Relaxed point defects in In4TeSe3 (R-3m)

Each is one defect in a periodic cell, named by the atoms that it adds and removes. Nearby atoms may have rearranged, and its site needn't be the most stable one. Unless it was free, the lattice is the bulk crystal's, which may come from another functional.

Se in place of one In atom (In23Se19Te6, charge -2, atomic moments summing to 0.6 μB), relaxed in r2SCAN+rVV10:
48
Lattice="0 4.7271 -8.6256 0 -9.4543 -8.6256 -12.2815 7.0907 0" pbc="T T T"
Se -11.62 2.519 -16.393
In -6.209 -1.153 -15.842
Se -6.162 1.222 -14.733
Se -0.07 -2.307 -14.626
Te -4.116 -2.357 -14.407
Se -9.754 0.877 -14.115
Te -0.006 -4.695 -11.592
Te -4.089 2.382 -11.476
Se -10.137 -1.143 -11.423
Se -4.13 -4.697 -11.267
Se -8.178 2.398 -11.263
Se -6.162 -1.17 -11.25
Se -2.04 -1.105 -11.237
Se -10.243 5.996 -11.18
In -2.075 -5.873 -10.059
In -10.224 1.154 -10.087
In -8.224 -2.33 -9.997
In -4.09 -2.329 -10.038
In -0.013 -2.335 -10.044
In -6.176 1.176 -10.012
In -8.18 4.752 -10.026
In -2.036 1.214 -9.906
In -4.09 4.745 -9.907
In -10.275 8.34 -9.871
In -2.028 -5.91 -7.271
In -4.107 -2.402 -7.266
In -0.018 -2.415 -7.268
In -10.359 1.103 -7.299
In -8.202 4.66 -7.26
In -8.514 -2.447 -7.232
In -6.154 1.14 -7.227
In -2.118 1.308 -7.118
In -4.039 4.603 -7.119
In -10.204 8.391 -7.073
Se -10.265 3.499 -6.072
Se -2.056 -3.558 -6.034
Se -4.14 -0.068 -6.023
Se -6.205 3.485 -6.009
Se -8.169 6.978 -6.031
Te -8.263 -0.023 -5.783
Te -0.037 -0.048 -5.761
Se -2.238 3.446 -5.757
Te -8.23 4.717 -2.871
Se -0.011 -2.378 -2.591
Se -6.1 1.189 -2.597
Se -2.107 1.202 -2.62
In -12.217 7.187 -1.59
In -6.138 3.55 -1.374

Se in place of one In atom (In23Se19Te6, charge -4, atomic moments summing to 0.5 μB), relaxed in r2SCAN+rVV10:
48
Lattice="0 4.7271 -8.6256 0 -9.4543 -8.6256 -12.2815 7.0907 0" pbc="T T T"
In -6.155 -1.068 -15.828
In -0.398 -4.586 -15.741
Se -6.353 1.311 -14.873
Se -10.379 1.33 -14.742
Te -4.185 -2.369 -14.31
Se -0.245 -2.523 -14.099
Se -10.088 -1.293 -11.823
Te -0.077 -4.708 -11.546
Te -4.094 2.375 -11.437
Se -8.02 2.378 -11.286
Se -6.027 -1.175 -11.198
Se -1.968 -1.167 -11.166
Se -10.18 5.893 -11.201
Se -3.923 -4.781 -11.108
In -10.134 0.99 -10.593
In -8.249 -2.246 -10.126
In -10.258 8.32 -10.092
In -1.93 1.23 -10.034
In -8.117 4.721 -9.964
In -3.993 -2.391 -9.942
In -6.135 1.132 -9.885
In -12.209 4.706 -9.943
In -3.918 4.766 -9.921
In -1.835 -6.027 -9.761
Se -10.817 0.399 -8.253
In -9.037 -1.568 -7.544
In -2.098 1.207 -7.261
In -10.235 8.448 -7.311
In -4.154 -2.425 -7.174
In -12.157 4.552 -7.16
In -8.297 4.673 -7.181
In -6.238 1.116 -7.095
In -4.068 4.675 -7.141
In -1.874 -5.99 -6.97
Se -8.23 7.146 -6.137
Se -2.044 -3.526 -5.956
Se -4.062 -0.026 -6.03
Se -10.18 3.446 -5.971
Se -6.173 3.553 -6.015
Te -12.268 7.089 -5.877
Se -2.265 3.347 -5.766
Te -8.057 -0.056 -5.47
Te -8.063 4.727 -2.857
Se -12.263 4.652 -2.784
Se -6.012 1.172 -2.531
Se -1.876 1.162 -2.513
In -5.997 3.535 -1.323
In -11.923 7.085 -1.289

One interstitial In atom (In49Se36Te12, charge +2, atomic moments summing to 0.7 μB), relaxed in r2SCAN+rVV10:
97
Lattice="4.0938 11.8179 -8.6256 -8.1876 9.4543 8.6256 8.1876 9.4543 8.6256" pbc="T T T"
In 4.094 11.72 -7.263
Se 4.092 14.226 -6.154
In 4.094 16.541 -4.314
Te 4.096 11.843 -2.898
Se 2.066 8.301 -2.673
Se -0.005 11.808 -2.632
Se 2.082 15.385 -2.484
Se 6.104 15.386 -2.485
In 0.004 7.137 -1.508
In 2.025 10.628 -1.395
In -0.087 14.133 -1.361
In -2.066 17.703 -1.391
In 4.093 14.12 -1.257
In 1.998 17.751 -1.241
In 6.192 17.752 -1.242
In 2.096 3.521 1.238
In -0.001 7.149 1.256
In 4.18 7.138 1.36
In -2.074 10.644 1.397
In 2.068 10.643 1.395
In 6.125 10.654 1.389
In -0.002 14.18 1.443
In 8.185 14.186 1.432
In -2.023 17.734 1.395
In 10.215 17.735 1.393
In -0.006 21.254 1.395
In 4.091 21.28 1.441
In 8.192 21.252 1.395
In 4.089 14.135 1.508
In 1.998 17.764 1.523
In 6.183 17.763 1.522
Se -2.011 5.885 2.485
Se 2.011 5.886 2.483
Se 4.098 9.463 2.631
Se -2.062 12.985 2.636
Se -2.039 20.085 2.636
Se 10.226 20.084 2.636
Se 4.091 23.663 2.631
Se 2.027 12.97 2.673
Se 6.157 12.981 2.668
Se -0.029 16.538 2.68
Se 8.216 16.543 2.672
Se 2.031 20.133 2.681
Se 6.152 20.133 2.679
Te -0.003 9.428 2.896
Te -4.092 16.55 2.896
Te -0.026 23.655 2.886
Te 8.209 23.653 2.888
Te 4.089 16.55 2.954
Te -4.068 7.071 5.737
Te 4.071 7.073 5.736
Te -0.003 14.176 5.727
Te 8.192 14.177 5.67
Te 4.095 21.271 5.733
Se -6.126 10.593 5.943
Se 6.128 10.592 5.946
Se -4.065 14.188 5.944
Se -2.055 10.641 5.988
Se 2.055 10.641 5.988
Se 4.064 14.183 5.952
Se -2.032 17.74 5.989
Se 2.035 17.728 5.997
Se 6.123 17.745 5.957
Se 0.009 21.261 5.986
Se 2.058 24.816 5.986
Se 6.132 24.814 5.988
Se 0.002 7.045 6.15
In -6.092 12.962 7.1
In 6.097 12.963 7.102
In -4.089 9.472 7.229
In 4.089 9.473 7.23
In -2.072 12.992 7.227
In 2.065 12.99 7.23
In -4.092 16.545 7.182
In 4.096 16.539 7.193
In -0.004 16.563 7.23
In -2.02 20.082 7.228
In 2.032 20.07 7.235
In 6.156 20.072 7.236
In 4.095 23.655 7.239
In 2.068 27.159 7.234
In -0.001 9.55 7.261
In 0.088 23.584 7.254
In 6.088 12.974 9.866
In -2.029 13.022 10.013
In 2.025 13.021 10.016
In -0.002 16.525 10.012
In 4.006 16.596 9.997
In 2.061 20.11 10.016
In 4.097 23.617 10.021
Se -2.039 15.365 11.262
Se 2.035 15.364 11.263
Se 4.085 18.919 11.265
Se 2.058 22.453 11.254
Te -0.002 18.909 11.517
Se 0.002 16.517 14.618
In 0.001 18.899 15.807

Te in place of one Se atom (In48Se35Te13, charge +1, atomic moments summing to 0.6 μB), relaxed in r2SCAN+rVV10:
96
Lattice="4.0938 11.8179 -8.6256 -8.1876 9.4543 8.6256 8.1876 9.4543 8.6256" pbc="T T T"
In 4.094 11.822 -7.246
Se 4.101 14.194 -6.028
Te 4.069 11.779 -2.907
Te 6.127 15.371 -2.807
Se 2.035 8.265 -2.642
Se -0.003 11.811 -2.63
Se 2.004 15.365 -2.635
In -0.002 7.116 -1.409
In 2.006 10.601 -1.396
In -0.028 14.178 -1.4
In 4.006 14.163 -1.401
In -2.074 17.716 -1.408
In 2.063 17.721 -1.416
In 6.109 17.818 -1.404
In 2.023 3.571 1.361
In -0.004 7.076 1.381
In 4.103 7.112 1.371
In -2.065 10.657 1.386
In 2.067 10.654 1.385
In 6.12 10.656 1.37
In 4.077 14.145 1.389
In -0.007 14.189 1.393
In 8.203 14.179 1.383
In -2.026 17.739 1.376
In 2.014 17.748 1.369
In 10.219 17.746 1.37
In 6.166 17.771 1.383
In 0.006 21.227 1.368
In 4.091 21.293 1.387
In 8.189 21.263 1.387
Se -2.039 5.915 2.617
Se 2.052 5.919 2.592
Se 4.099 9.473 2.608
Se -2.05 13.001 2.624
Se 2.038 12.999 2.625
Se 6.138 13.008 2.595
Se 0 16.56 2.613
Se 8.185 16.559 2.586
Se -2.042 20.093 2.603
Se 2.047 20.091 2.61
Se 6.143 20.113 2.62
Se 10.232 20.093 2.604
Se 4.098 23.658 2.617
Te 0.014 23.64 2.832
Te -0.001 9.462 2.889
Te -4.097 16.553 2.881
Te 4.094 16.554 2.855
Te 8.194 23.649 2.891
Te -4.101 7.09 5.706
Te 4.113 7.137 5.722
Te 0.007 14.191 5.718
Te 8.185 14.187 5.711
Te 4.102 21.27 5.724
Se -0.023 7.132 5.985
Se -6.139 10.642 5.99
Se -2.057 10.656 5.986
Se 2.052 10.651 5.987
Se 6.148 10.657 5.986
Se -4.091 14.186 5.983
Se 4.1 14.175 5.986
Se -2.036 17.734 5.978
Se 2.059 17.719 5.993
Se 6.144 17.729 5.988
Se 0.025 21.235 5.98
Se 2.084 24.82 5.98
Se 6.135 24.825 5.981
In -4.093 9.479 7.2
In -0.005 9.487 7.219
In 4.105 9.518 7.225
In -6.118 12.997 7.202
In -2.069 13.003 7.207
In 2.075 12.995 7.223
In 6.124 12.996 7.224
In 4.104 16.534 7.217
In -4.088 16.555 7.204
In 0.002 16.581 7.215
In -2.019 20.081 7.212
In 2.041 20.063 7.224
In 6.165 20.075 7.223
In 0.074 23.591 7.218
In 4.113 23.665 7.223
In 2.072 27.17 7.209
In -1.997 13.034 9.993
In 2.033 13.017 10.009
In 6.163 13.023 10.009
In 0.006 16.533 10.009
In 4.1 16.552 10.013
In 2.078 20.112 10.01
In 4.1 23.613 10.013
Se -2.042 15.375 11.232
Se 2.047 15.37 11.233
Se 4.1 18.919 11.237
Se 2.061 22.456 11.248
Te 0.002 18.926 11.506
Se 0.001 16.544 14.608
In -0.003 18.909 15.835

One interstitial In atom (In49Se36Te12, charge +1), relaxed in r2SCAN+rVV10:
97
Lattice="4.0938 11.8179 -8.6256 -8.1876 9.4543 8.6256 8.1876 9.4543 8.6256" pbc="T T T"
In 4.099 11.699 -7.324
Se 4.098 14.145 -6.19
In 4.105 16.519 -4.324
Te 4.101 11.835 -2.917
Se 2.064 8.296 -2.675
Se 0.005 11.802 -2.628
Se 2.024 15.342 -2.477
Se 6.181 15.342 -2.482
In 0.012 7.128 -1.482
In 2.037 10.622 -1.402
In -2.062 17.7 -1.404
In -0.085 14.115 -1.324
In 4.105 14.13 -1.295
In 2.021 17.74 -1.277
In 6.184 17.739 -1.284
In 2.092 3.528 1.252
In 0.006 7.129 1.282
In 4.199 7.148 1.311
In -2.063 10.639 1.398
In 2.081 10.644 1.385
In 6.135 10.658 1.364
In 8.231 14.166 1.434
In -2.009 17.723 1.383
In 10.22 17.728 1.372
In 0.002 21.248 1.383
In 8.199 21.247 1.381
In 4.102 14.135 1.468
In -0.016 14.151 1.462
In 2.012 17.747 1.492
In 6.185 17.747 1.483
In 4.099 21.302 1.454
Se -2.069 5.918 2.47
Se 2.087 5.92 2.463
Se 4.117 9.466 2.607
Se 6.17 12.983 2.64
Se 8.222 16.538 2.646
Se -2.038 20.077 2.609
Se 10.239 20.075 2.609
Se -2.068 12.963 2.67
Se 2.051 12.968 2.66
Se -0.016 16.53 2.665
Se 2.036 20.118 2.661
Se 6.164 20.115 2.656
Se 4.097 23.68 2.652
Te 0.015 9.429 2.895
Te -4.087 16.541 2.88
Te 4.1 16.537 2.938
Te 8.209 23.648 2.881
Te -0.014 23.653 2.875
Te -4.062 7.065 5.726
Te 4.085 7.066 5.722
Te 0.007 14.174 5.721
Te 8.192 14.184 5.665
Te 4.117 21.268 5.732
Se -6.114 10.602 5.944
Se 6.131 10.599 5.942
Se -4.065 14.192 5.939
Se 4.077 14.178 5.943
Se 2.027 17.74 5.948
Se -2.01 17.752 5.933
Se -2.043 10.639 5.99
Se 2.057 10.636 5.989
Se 6.142 17.738 5.957
Se 0.026 21.264 5.978
Se 2.077 24.808 5.979
Se 6.151 24.804 5.994
Se 0.007 7.116 6.151
In -6.092 12.974 7.109
In 6.106 12.968 7.114
In -4.06 16.568 7.15
In -4.081 9.469 7.221
In 4.096 9.467 7.219
In -2.072 12.992 7.216
In 2.079 12.986 7.219
In 0.003 16.577 7.2
In 4.079 16.551 7.157
In -2.006 20.078 7.203
In 2.043 20.064 7.218
In 6.173 20.061 7.236
In 4.113 23.655 7.236
In 2.09 27.157 7.211
In 0.006 9.556 7.293
In 0.12 23.576 7.276
In 6.102 12.98 9.883
In 4.005 16.592 9.943
In -2.014 13.018 10.002
In 2.025 13.014 10.005
In 0.007 16.517 9.987
In 2.08 20.109 10.002
In 4.114 23.594 10.023
Se -2.031 15.367 11.234
Se 2.041 15.361 11.236
Se 4.092 18.904 11.242
Se 2.09 22.431 11.275
Te 0.006 18.905 11.49
Se 0.017 16.491 14.564
In 0.008 18.866 15.767
